Relaxed surfaces of VBe3Co4 (Im-3m)

Miller indices refer to the conventional cell with roughly a = 5.3 Å. A slab's termination, or an adsorbate's site, needn't be the most stable one. Unless it was free, the lattice is the bulk crystal's, which may come from another functional.

A (110) slab (9 Be, 12 Co and 3 V atoms), relaxed in r2SCAN with the first 8 atoms held:
24
Lattice="4.5934 0 0 -1.5311 4.3307 0 0 0 23.9363" pbc="T T F"
Co 0.766 1.083 11.031
Be 3.062 1.083 11.031
Be 0 3.248 11.031
Co 2.297 3.248 11.031
Be 0 0 12.906
Co 2.297 0 12.906
Co -0.766 2.165 12.906
V 1.531 2.165 12.906
Co 0.8 1.131 7.338
Co 2.263 3.2 7.338
Be 3.099 1.057 7.359
Be -0.037 3.274 7.359
V 0 0 9.07
Co 2.297 0 9.179
Co -0.766 2.165 9.179
Be 1.531 2.165 9.183
Be 3.076 1.073 14.737
Be -0.014 3.258 14.737
Co 0.762 1.077 14.8
Co 2.3 3.253 14.8
Co 2.297 0 16.535
Co -0.766 2.165 16.535
Be 1.531 2.165 16.638
V 0 0 16.787

A (310) slab (21 Be, 28 Co and 7 V atoms), relaxed in r2SCAN with the first 24 atoms held:
56
Lattice="5.304 0 0 -2.652 8.3864 0 0 0 25.4623" pbc="T T F"
Co 1.326 1.677 10.635
Co 3.978 1.677 10.635
Be 0 5.87 10.635
Be 2.652 5.87 10.635
Be 0 0 11.473
V 2.652 0 11.473
Co -1.326 4.193 11.473
Co 1.326 4.193 11.473
Be 0 2.516 12.312
Be 2.652 2.516 12.312
Co -1.326 6.709 12.312
Co 1.326 6.709 12.312
Co 1.326 0.839 13.15
Co 3.978 0.839 13.15
Be 0 5.032 13.15
V 2.652 5.032 13.15
Co 1.326 3.355 13.989
Co 3.978 3.355 13.989
Be 0 7.548 13.989
Be 2.652 7.548 13.989
V 0 1.677 14.828
Be 2.652 1.677 14.828
Co -1.326 5.87 14.828
Co 1.326 5.87 14.828
Co 1.427 0.121 7.484
Co 3.877 0.121 7.484
Be 0 4.175 7.462
Be 2.652 4.055 7.573
V 2.652 6.872 7.898
Co 1.305 2.445 8.111
Co 3.999 2.445 8.111
Be 0 6.688 8.093
Co -1.341 5.1 8.914
Co 1.341 5.1 8.914
Be 0 0.814 9.061
Be 2.652 0.877 9.101
V 0 3.359 9.722
Be 2.652 3.358 9.768
Co -1.332 7.522 9.77
Co 1.332 7.522 9.77
Co 1.324 0.012 15.658
Co 3.981 0.012 15.658
Be 0 4.198 15.673
Be 2.652 4.19 15.66
Be 2.652 6.674 16.392
Co 1.363 2.506 16.564
Co 3.941 2.506 16.564
V 0 6.723 16.593
Be 2.652 0.791 17.31
Be 0 0.88 17.279
Co -1.379 4.97 17.369
Co 1.379 4.97 17.369
Be 0 3.419 17.934
Co -1.42 7.467 18.031
Co 1.42 7.467 18.031
V 2.652 3.423 18.208

A (211) slab (15 Be, 20 Co and 5 V atoms), relaxed in r2SCAN with the first 16 atoms held:
40
Lattice="4.5934 0 0 0 7.501 0 0 0 24.3041" pbc="T T F"
Be 0 1.875 10.528
Co 2.297 1.875 10.528
Be 0 5.626 10.528
Co 2.297 5.626 10.528
Co 0.766 0 11.611
V 3.062 0 11.611
Co 0.766 3.751 11.611
Be 3.062 3.751 11.611
Be 1.531 1.875 12.693
Co 3.828 1.875 12.693
Be 1.531 5.626 12.693
Co 3.828 5.626 12.693
Be 0 0 13.776
Co 2.297 0 13.776
V 0 3.751 13.776
Co 2.297 3.751 13.776
V 4.347 0 7.198
Co 2.157 3.751 7.366
Co 2.211 0 7.472
Be 4.505 3.751 7.465
Co 0.747 1.798 8.285
Co 0.747 5.703 8.285
Be 3.078 1.911 8.365
Be 3.078 5.59 8.365
Co 3.833 0 9.404
V 1.53 3.751 9.391
Be 1.489 0 9.531
Co 3.828 3.751 9.487
Be 3.084 1.846 14.805
Co 0.79 1.862 14.819
Co 0.79 5.639 14.819
Be 3.084 5.655 14.805
Co 3.863 0 15.919
Be 1.388 3.751 15.921
Co 3.744 3.751 15.932
V 1.566 0 16.119
Be 0.031 1.911 16.823
Be 0.031 5.59 16.823
Co 2.343 1.942 16.857
Co 2.343 5.559 16.857

A (321) slab (24 Be, 32 Co and 8 V atoms), relaxed in r2SCAN with the first 20 atoms held:
64
Lattice="4.5934 0 0 -1.5311 11.458 0 0 0 25.9005" pbc="T T F"
Be 1.531 4.501 11.533
Co 3.828 4.501 11.533
Co 0.766 10.23 11.533
Be 3.062 10.23 11.533
V 0 2.455 12.241
Co 2.297 2.455 12.241
Co -0.766 8.184 12.241
Be 1.531 8.184 12.241
Co 0.766 0.409 12.95
Be 3.062 0.409 12.95
Be 0 6.138 12.95
Co 2.297 6.138 12.95
Co 0.766 4.092 13.659
Be 3.062 4.092 13.659
V 0 9.821 13.659
Co 2.297 9.821 13.659
Be 1.531 2.046 14.368
Co 3.828 2.046 14.368
Co 0.766 7.775 14.368
Be 3.062 7.775 14.368
Co 2.193 11.109 7.4
Be -0.079 11.041 7.469
V 1.267 3.281 7.89
Co 0.699 8.98 8.072
Be 3.015 9.086 8.061
Co 3.743 3.25 8.185
Co 2.257 1.329 8.635
Be -0.002 1.225 8.744
Co -0.773 7.025 8.71
Be 1.542 6.933 8.776
Co 2.313 4.845 9.317
V 1.5 10.635 9.345
Be 0.04 4.967 9.396
Co -0.791 10.659 9.466
Co 0.771 2.889 10.073
Be -0.005 8.596 10.148
Co 2.291 8.604 10.132
Be 3.021 2.835 10.204
Be 1.546 0.841 10.811
Co 3.831 0.815 10.837
Co 0.788 6.54 10.831
V 3.085 6.532 10.752
Be 4.586 0.013 15.049
Co 2.292 0.012 15.086
V 1.51 5.72 15.111
Co 3.809 5.73 15.074
Be 0.013 3.667 15.731
Co 2.315 3.673 15.745
Be 1.545 9.394 15.712
Co -0.773 9.432 15.797
Be 0.028 7.424 16.405
Co 0.757 1.628 16.48
Co 2.334 7.403 16.459
V 3.059 1.605 16.707
Co 2.284 10.958 17.104
Co 0.665 5.336 17.219
Be 2.903 5.324 17.193
Be -0.02 11.064 17.182
Be 1.534 3.355 17.715
Co 3.848 3.376 17.758
Co 0.835 9.033 17.772
V 3.171 8.999 18.083
Co -0.717 6.987 18.369
Be 1.573 6.986 18.406

A (431) slab (30 Be, 40 Co and 10 V atoms), relaxed in r2SCAN with the first 32 atoms held:
80
Lattice="4.5934 0 0 1.5311 15.6146 0 0 0 24.4419" pbc="T T F"
Co 2.297 1.802 10.401
V 4.593 1.802 10.401
Be 3.062 9.609 10.401
Co 5.359 9.609 10.401
Be 1.531 7.507 10.921
Co 3.828 7.507 10.921
Co 2.297 15.314 10.921
Be 4.593 15.314 10.921
Co 2.297 5.405 11.441
Be 4.593 5.405 11.441
V 3.062 13.212 11.441
Co 5.359 13.212 11.441
Co 0.766 3.303 11.961
Be 3.062 3.303 11.961
Be 1.531 11.11 11.961
Co 3.828 11.11 11.961
Be 1.531 1.201 12.481
Co 3.828 1.201 12.481
Co 2.297 9.008 12.481
V 4.593 9.008 12.481
Co 0.766 6.906 13.001
Be 3.062 6.906 13.001
Be 1.531 14.714 13.001
Co 3.828 14.714 13.001
V 1.531 4.804 13.521
Co 3.828 4.804 13.521
Co 2.297 12.612 13.521
Be 4.593 12.612 13.521
Co 2.297 2.703 14.041
Be 4.593 2.703 14.041
Be 3.062 10.51 14.041
Co 5.359 10.51 14.041
V 4.376 14.404 7.223
Co 3.765 6.638 7.397
Be 1.478 6.572 7.465
Co 2.184 14.357 7.506
Be 3.063 12.291 7.827
Co 2.248 4.468 7.88
Be 4.567 4.564 7.892
Co 5.35 12.399 7.923
V 1.481 10.213 8.159
Be 3.078 2.376 8.414
Co 0.754 2.455 8.37
Co 3.814 10.238 8.41
Co 3.83 0.26 8.779
Co 2.268 8.171 8.829
Be 1.551 0.349 8.851
Be 4.589 8.132 8.879
V 3.043 6.009 9.291
Co 3.817 13.84 9.345
Co 0.748 6.02 9.418
Be 1.486 13.8 9.474
Be 1.522 3.909 9.909
Co 3.82 3.914 9.91
Co 2.286 11.685 9.866
Be 4.599 11.709 9.913
Co 0.768 0.605 14.543
Be 1.558 8.388 14.49
V 3.069 0.62 14.628
Co 3.832 8.413 14.579
Co 2.348 6.331 15.049
Be 4.639 6.346 15.01
Be 3.089 14.092 15.02
Co 5.398 14.103 15.027
Co 0.685 4.182 15.621
Be 2.943 4.185 15.586
Co 3.84 11.993 15.588
V 1.547 11.955 15.778
Co 2.294 9.822 16.023
Be 1.556 2.123 16.054
Co 3.87 2.146 16.078
Be 4.587 9.916 16.101
Co 0.845 7.838 16.506
Be 4.515 0.027 16.552
Co 3.77 15.599 16.571
V 3.178 7.774 16.806
Be 1.56 5.748 16.939
Co 3.867 5.741 16.925
Be 4.595 13.584 16.943
Co 2.302 13.619 17.02

A (431) slab (30 Be, 40 Co and 10 V atoms), relaxed in r2SCAN with the first 28 atoms held:
80
Lattice="4.5934 0 0 1.5311 15.6146 0 0 0 24.962" pbc="T T F"
Co 2.297 1.802 10.921
V 4.593 1.802 10.921
Be 3.062 9.609 10.921
Co 5.359 9.609 10.921
Be 1.531 7.507 11.441
Co 3.828 7.507 11.441
Co 2.297 15.314 11.441
Be 4.593 15.314 11.441
Co 2.297 5.405 11.961
Be 4.593 5.405 11.961
V 3.062 13.212 11.961
Co 5.359 13.212 11.961
Co 0.766 3.303 12.481
Be 3.062 3.303 12.481
Be 1.531 11.11 12.481
Co 3.828 11.11 12.481
Be 1.531 1.201 13.001
Co 3.828 1.201 13.001
Co 2.297 9.008 13.001
V 4.593 9.008 13.001
Co 0.766 6.906 13.521
Be 3.062 6.906 13.521
Be 1.531 14.714 13.521
Co 3.828 14.714 13.521
V 1.531 4.804 14.041
Co 3.828 4.804 14.041
Co 2.297 12.612 14.041
Be 4.593 12.612 14.041
Be 4.574 0.85 7.511
Co 2.26 0.863 7.52
V 4.495 14.415 7.654
Co 3.774 6.614 7.916
Co 2.219 14.38 7.93
Be 1.483 6.573 7.985
Be 3.053 12.296 8.338
Co 2.228 4.467 8.377
Be 4.561 4.507 8.408
Co 5.355 12.355 8.444
V 1.492 10.209 8.685
Co 0.847 2.433 8.829
Be 3.181 2.432 8.861
Co 3.815 10.239 8.93
Co 2.274 8.162 9.348
Be 1.483 0.253 9.43
Co 3.774 0.275 9.395
Be 4.592 8.126 9.399
V 3.047 6.002 9.809
Co 0.749 6.007 9.93
Be 1.506 13.828 9.947
Co 3.821 13.793 9.865
Be 1.53 3.908 10.434
Co 3.831 3.904 10.425
Co 2.284 11.693 10.382
Be 4.598 11.699 10.439
Co 2.299 2.702 14.537
Be 4.599 2.703 14.543
Be 3.061 10.51 14.544
Co 5.361 10.522 14.573
Be 1.58 8.414 14.961
Co 0.768 0.597 15.053
V 3.07 0.617 15.14
Co 3.837 8.373 15.098
Be 3.093 14.086 15.539
Be 4.58 6.256 15.58
Co 5.403 14.101 15.55
Co 2.3 6.35 15.664
Be 3.05 4.249 16.034
Co 0.778 4.167 16.077
Co 3.842 11.989 16.11
V 1.558 11.953 16.302
Co 2.299 9.776 16.535
Be 1.545 2.077 16.553
Co 3.844 2.155 16.566
Be 4.573 9.924 16.626
Co 0.863 7.865 16.934
Be 4.515 0.038 17.069
Co 3.772 15.592 17.088
V 3.319 7.744 17.224
Co 2.307 13.627 17.544
Be 4.596 13.576 17.466

A (321) slab (24 Be, 32 Co and 8 V atoms), relaxed in r2SCAN with the first 24 atoms held:
64
Lattice="4.5934 0 0 -1.5311 11.458 0 0 0 25.1917" pbc="T T F"
Be 1.531 0.818 10.824
Co 3.828 0.818 10.824
Co 0.766 6.547 10.824
V 3.062 6.547 10.824
Be 1.531 4.501 11.533
Co 3.828 4.501 11.533
Co 0.766 10.23 11.533
Be 3.062 10.23 11.533
V 0 2.455 12.241
Co 2.297 2.455 12.241
Co -0.766 8.184 12.241
Be 1.531 8.184 12.241
Co 0.766 0.409 12.95
Be 3.062 0.409 12.95
Be 0 6.138 12.95
Co 2.297 6.138 12.95
Co 0.766 4.092 13.659
Be 3.062 4.092 13.659
V 0 9.821 13.659
Co 2.297 9.821 13.659
Be 1.531 2.046 14.368
Co 3.828 2.046 14.368
Co 0.766 7.775 14.368
Be 3.062 7.775 14.368
Co 2.241 11.057 7.387
Co 0.739 5.327 7.501
Be 3.05 5.297 7.504
Be -0.049 11.036 7.465
V 1.417 3.276 7.828
Co 0.693 8.968 8.049
Co 3.758 3.264 8.086
Be 3.025 9.012 8.076
Be 0.004 1.223 8.723
Co 2.281 1.278 8.678
Co -0.69 6.988 8.685
Be 1.645 6.99 8.722
V 1.513 10.633 9.331
Co 2.248 4.887 9.433
Be -0.047 4.874 9.464
Co -0.781 10.641 9.456
Co 0.771 2.848 10.077
Co 2.298 8.597 10.141
Be 3.039 2.866 10.152
Be -0.001 8.6 10.152
Co 2.295 0.019 15.084
V 1.52 5.731 15.133
Co 3.817 5.737 15.057
Be 3.056 11.456 15.054
Be 0.031 3.671 15.743
Co 2.338 3.669 15.741
Be 1.569 9.419 15.662
Co -0.763 9.386 15.802
Co 0.767 1.612 16.476
Be -0.041 7.328 16.475
Co 2.283 7.444 16.56
V 3.079 1.594 16.697
Be 3.046 5.404 17.104
Co 2.295 10.903 17.108
Co 0.787 5.319 17.174
Be -0.023 11.062 17.182
Be 1.5 3.296 17.689
Co 3.807 3.397 17.747
Co 0.851 9.041 17.685
V 3.318 8.97 17.99
